Relaxed structures from a DFT study of Cd on Si's site in Si3N4 (P63/m)

They can include metastable forms and reference structures, such as a clean host or a free molecule. Learned potentials proposed many of the starting structures, and made any amorphous part.

A periodic cell (CdN96Si71, charge -2), relaxed in HSE06:
168
Lattice="0 -13.173 0 11.4082 -6.5865 0 -3.8027 6.5865 11.6245" pbc="T T T"
N 8.653 -15.395 0.719
Si 5.468 -14.717 0.722
Si 10.025 -14.345 0.716
Cd 2.472 -14.227 0.726
N 5.225 -12.971 0.725
N 1.409 -11.172 0.728
N 8.976 -11.214 0.719
Si -0.182 -10.508 0.727
Si 7.393 -10.505 0.723
N 0.006 -8.784 0.723
N 7.618 -8.794 0.731
N 4.828 -8.695 0.733
Si 1.59 -8.096 0.729
Si 9.221 -8.133 0.727
Si 6.261 -7.735 0.738
N 1.387 -6.378 0.727
N 9.05 -6.396 0.727
N 5.196 -4.795 0.732
Si 3.655 -3.978 0.728
N 4.073 -2.399 0.722
N 0.834 -2.339 0.727
N 10.411 -17.59 2.187
Si 7.845 -15.866 2.182
N 6.315 -15.093 2.202
N 9.961 -13.395 2.159
Si 5.161 -12.014 2.175
Si 9.802 -11.671 2.177
Si 2.229 -11.572 2.241
N 6.582 -10.993 2.176
N 3.832 -10.91 2.174
Si 4.029 -9.215 2.178
N 9.996 -8.588 2.212
N 2.435 -8.529 2.181
N 6.261 -6.815 2.209
Si 1.377 -5.432 2.187
Si 9.011 -5.445 2.181
Si 6.038 -5.102 2.187
N -0.025 -4.44 2.245
N 2.796 -4.448 2.18
N 7.625 -4.408 2.18
Si 0.182 -2.712 2.186
N 2.449 -13.176 2.502
N 8.652 -15.385 3.638
Si 5.401 -14.683 3.618
Si 10.016 -14.323 3.613
N 5.244 -12.955 3.637
N 8.963 -11.216 3.627
Si -0.217 -10.466 3.649
Si 7.386 -10.507 3.63
N -0.01 -8.754 3.622
N 4.82 -8.735 3.644
Si 1.591 -8.105 3.638
Si 9.191 -8.116 3.65
N 1.409 -6.385 3.642
N 9.026 -6.386 3.642
N 5.184 -4.618 3.623
Si 3.592 -3.895 3.613
N 1.017 -2.191 3.648
N 1.387 -11.061 3.691
N 7.603 -8.795 3.67
Si 6.24 -7.749 3.655
N 3.805 -2.181 3.654
Si 2.409 -1.12 3.695
Si 5.182 -12.017 5.083
Si 2.201 -11.648 5.102
N 3.802 -10.977 5.091
N 6.577 -10.987 5.089
Si 4.01 -9.262 5.084
N 2.434 -8.542 5.091
N -1.427 -6.786 5.051
N 6.201 -6.787 5.097
Si 1.382 -5.428 5.084
Si 8.988 -5.431 5.089
Si -1.596 -5.061 5.076
Si 6.008 -5.063 5.081
N -0.003 -4.394 5.105
N 2.787 -4.409 5.077
N 7.601 -4.399 5.078
Si 0.217 -2.676 5.094
Si 7.813 -2.685 5.077
N -1.375 -1.973 5.102
N 6.234 -1.97 5.079
N -1.022 2.18 5.097
N 2.359 -0.199 5.177
N 8.623 -15.365 6.52
N 5.219 -12.968 6.537
N 8.977 -11.186 6.52
Si 7.394 -10.49 6.534
N -0.003 -8.776 6.515
N 4.823 -8.763 6.534
Si 1.59 -8.102 6.54
Si 9.201 -8.103 6.548
Si -1.394 -7.743 6.49
Si 6.222 -7.738 6.543
N 1.411 -6.378 6.537
N 9.018 -6.378 6.542
N 5.171 -4.611 6.532
Si 3.584 -3.905 6.531
N 3.799 -2.191 6.548
Si 5.393 -1.522 6.528
N 1.375 -11.186 6.565
Si -0.211 -10.491 6.551
N 7.605 -8.773 6.552
N 1.018 -2.191 6.562
Si 2.411 -1.155 6.582
N -1.446 -6.788 7.898
Si 5.186 -12.019 7.988
N 3.802 -10.981 7.99
N 6.581 -10.989 7.984
Si 4.013 -9.266 7.984
N 2.434 -8.551 7.987
N 6.182 -6.784 7.988
Si 1.377 -5.432 7.992
Si -1.604 -5.065 7.982
Si 6.011 -5.058 7.984
N -0.005 -4.396 8.001
N 2.776 -4.406 7.981
N 7.602 -4.392 7.968
Si 0.206 -2.682 8.006
Si 7.821 -2.674 7.987
N -1.369 -1.957 7.996
N 6.228 -1.977 7.976
N 2.397 -0.2 8.022
Si -2.419 1.161 7.996
Si 2.207 1.524 8.009
N -1.014 2.179 8.004
Si 7.388 -10.464 9.431
N 0.004 -8.767 9.417
N 4.85 -8.793 9.422
N 7.596 -8.752 9.447
Si -1.392 -7.708 9.38
Si 6.215 -7.733 9.437
N 1.442 -6.369 9.438
N 5.16 -4.632 9.433
N -2.418 -4.475 9.392
Si 3.582 -3.922 9.44
N 1.017 -2.153 9.448
N 3.799 -2.21 9.421
Si -2.211 -1.517 9.446
Si 5.387 -1.531 9.429
N -2.395 0.202 9.437
N 5.224 0.2 9.436
N -2.786 4.396 9.432
Si 1.6 -8.096 9.451
Si 2.435 -1.165 9.452
N 1.384 1.973 9.467
Si -0.208 2.692 9.468
N -1.352 -6.589 10.573
Si -1.574 -4.987 10.84
N 7.58 -4.439 10.829
Si 5.209 -12.032 10.897
N 3.823 -10.994 10.893
N 6.607 -11.002 10.892
Si 4.043 -9.278 10.881
N 2.514 -8.506 10.867
N 6.159 -6.808 10.894
Si 1.357 -5.428 10.9
Si 6 -5.084 10.886
N 2.78 -4.409 10.896
N 0.028 -4.325 10.913
Si 7.787 -2.711 10.894
Si 0.226 -2.631 10.912
N 6.192 -2.002 10.866
N -1.368 -1.942 10.902
N 2.458 -0.228 10.893
Si -2.426 1.155 10.893
Si 2.236 1.485 10.902
N -1.006 2.138 10.9
